Relaxed structures from a DFT study of CH3OH adsorbed on Al/Sc-terminated Al3Sc(111)

They can include metastable forms and reference structures, such as a clean host or a free molecule. Learned potentials proposed many of the starting structures, and made any amorphous part.

A slab (Al48CH4OSc16), relaxed in rev-vdW-DF2 with the first 32 atoms held:
70
Lattice="11.5808 0 0 -5.7904 10.0292 0 0 0 25" pbc="T T F"
Sc 0 0 6
Al 2.895 0 6
Sc 5.79 0 6
Al 8.686 0 6
Al -1.448 2.507 6
Al 1.448 2.507 6
Al 4.343 2.507 6
Al 7.238 2.507 6
Sc -2.895 5.015 6
Al 0 5.015 6
Sc 2.895 5.015 6
Al 5.79 5.015 6
Al -4.343 7.522 6
Al -1.448 7.522 6
Al 1.448 7.522 6
Al 4.343 7.522 6
Al 1.448 0.836 8.364
Al 4.343 0.836 8.364
Al 7.238 0.836 8.364
Al 10.133 0.836 8.364
Sc 0 3.343 8.364
Al 2.895 3.343 8.364
Sc 5.79 3.343 8.364
Al 8.686 3.343 8.364
Al -1.448 5.85 8.364
Al 1.448 5.85 8.364
Al 4.343 5.85 8.364
Al 7.238 5.85 8.364
Sc -2.895 8.358 8.364
Al 0 8.358 8.364
Sc 2.895 8.358 8.364
Al 5.79 8.358 8.364
Sc 2.895 1.677 10.71
Sc 8.68 1.675 10.71
Sc -0.007 6.69 10.714
Sc 5.786 6.682 10.709
Al -0.001 1.69 10.795
Al 5.787 1.709 10.767
Al -1.425 4.168 10.763
Al 1.41 4.163 10.773
Al 4.363 4.167 10.76
Al 7.205 4.163 10.766
Al -2.9 6.725 10.772
Al 2.889 6.725 10.772
Al -4.339 9.19 10.793
Al -1.485 9.178 10.772
Al 1.467 9.179 10.763
Al 4.326 9.183 10.799
Sc 5.786 0.002 13.055
Sc 2.895 5.013 13.053
Sc 8.681 5.017 13.053
Sc -0.005 0.007 13.238
Al 1.443 2.54 13.22
Al 4.36 2.529 13.242
Al -1.436 2.56 13.185
Al -0.005 5 13.247
Al 5.78 4.987 13.24
Al -4.316 7.519 13.202
Al 1.459 7.534 13.244
Al 4.317 7.502 13.218
Al -2.877 10.005 13.2
Al 2.851 9.997 13.186
Al 7.224 2.516 13.259
Al -1.465 7.53 13.259
O 5.702 9.91 15.486
H 5.168 9.113 15.678
H 0.346 1.73 16.241
H 10.211 1.25 16.436
C -0.328 0.899 16.483
H -0.094 0.503 17.481

A slab (Al48CH4OSc16), relaxed in rev-vdW-DF2 with the first 32 atoms held:
70
Lattice="11.5808 0 0 -5.7904 10.0292 0 0 0 25" pbc="T T F"
Sc 0 0 6
Al 2.895 0 6
Sc 5.79 0 6
Al 8.686 0 6
Al -1.448 2.507 6
Al 1.448 2.507 6
Al 4.343 2.507 6
Al 7.238 2.507 6
Sc -2.895 5.015 6
Al 0 5.015 6
Sc 2.895 5.015 6
Al 5.79 5.015 6
Al -4.343 7.522 6
Al -1.448 7.522 6
Al 1.448 7.522 6
Al 4.343 7.522 6
Al 1.448 0.836 8.364
Al 4.343 0.836 8.364
Al 7.238 0.836 8.364
Al 10.133 0.836 8.364
Sc 0 3.343 8.364
Al 2.895 3.343 8.364
Sc 5.79 3.343 8.364
Al 8.686 3.343 8.364
Al -1.448 5.85 8.364
Al 1.448 5.85 8.364
Al 4.343 5.85 8.364
Al 7.238 5.85 8.364
Sc -2.895 8.358 8.364
Al 0 8.358 8.364
Sc 2.895 8.358 8.364
Al 5.79 8.358 8.364
Sc 2.889 1.676 10.713
Sc 8.681 1.668 10.709
Sc 0 6.691 10.711
Sc 5.787 6.688 10.718
Al -0.004 1.712 10.771
Al 5.785 1.711 10.772
Al -1.444 4.176 10.788
Al 1.411 4.163 10.771
Al 4.363 4.165 10.764
Al 7.221 4.168 10.792
Al -2.895 6.707 10.796
Al 2.893 6.723 10.767
Al -4.321 9.185 10.762
Al -1.484 9.18 10.771
Al 1.469 9.181 10.761
Al 4.309 9.176 10.767
Sc 5.791 0.001 13.052
Sc 11.577 0.004 13.053
Sc 2.89 5.016 13.055
Al -1.421 2.506 13.193
Al 4.352 2.518 13.245
Al 7.209 2.494 13.218
Al 0.018 4.989 13.196
Al 5.746 4.971 13.19
Sc 8.677 5.017 13.23
Al 1.464 7.543 13.242
Al -4.329 7.583 13.19
Al -1.448 7.557 13.218
Al -2.9 10.018 13.245
Al 2.885 10.004 13.243
Al 1.432 2.515 13.259
Al 4.328 7.53 13.264
O -2.862 5.15 15.479
H -2.282 5.91 15.682
H 8.139 3.339 16.23
H -1.698 3.692 16.448
C 8.868 4.118 16.48
H 8.65 4.532 17.475

A slab (Al48CH4OSc16), relaxed in rev-vdW-DF2 with the first 32 atoms held:
70
Lattice="11.5808 0 0 -5.7904 10.0292 0 0 0 25" pbc="T T F"
Sc 0 0 6
Al 2.895 0 6
Sc 5.79 0 6
Al 8.686 0 6
Al -1.448 2.507 6
Al 1.448 2.507 6
Al 4.343 2.507 6
Al 7.238 2.507 6
Sc -2.895 5.015 6
Al 0 5.015 6
Sc 2.895 5.015 6
Al 5.79 5.015 6
Al -4.343 7.522 6
Al -1.448 7.522 6
Al 1.448 7.522 6
Al 4.343 7.522 6
Al 1.448 0.836 8.364
Al 4.343 0.836 8.364
Al 7.238 0.836 8.364
Al 10.133 0.836 8.364
Sc 0 3.343 8.364
Al 2.895 3.343 8.364
Sc 5.79 3.343 8.364
Al 8.686 3.343 8.364
Al -1.448 5.85 8.364
Al 1.448 5.85 8.364
Al 4.343 5.85 8.364
Al 7.238 5.85 8.364
Sc -2.895 8.358 8.364
Al 0 8.358 8.364
Sc 2.895 8.358 8.364
Al 5.79 8.358 8.364
Sc 2.894 1.677 10.711
Sc 8.68 1.675 10.71
Sc -0.006 6.69 10.715
Sc 5.786 6.682 10.708
Al -0.001 1.69 10.795
Al 5.787 1.709 10.767
Al -1.425 4.169 10.763
Al 1.41 4.164 10.773
Al 4.363 4.167 10.76
Al 7.205 4.163 10.765
Al -2.9 6.726 10.772
Al 2.89 6.726 10.772
Al -4.339 9.19 10.793
Al -1.485 9.178 10.772
Al 1.468 9.18 10.764
Al 4.326 9.184 10.799
Sc 5.786 0.002 13.055
Sc 2.895 5.014 13.053
Sc 8.681 5.018 13.053
Sc -0.004 0.008 13.238
Al 1.443 2.542 13.22
Al 4.36 2.529 13.242
Al -1.436 2.56 13.185
Al -0.005 5.002 13.247
Al 5.781 4.988 13.239
Al -4.318 7.519 13.205
Al 1.461 7.535 13.244
Al 4.319 7.502 13.218
Al -2.876 10.004 13.198
Al 2.852 9.999 13.186
Al 7.224 2.517 13.259
Al -1.464 7.53 13.26
O 5.725 9.912 15.486
H 5.293 9.058 15.686
H 0.14 1.777 16.227
H 10.08 1.087 16.441
C -0.422 0.87 16.48
H -0.132 0.514 17.478
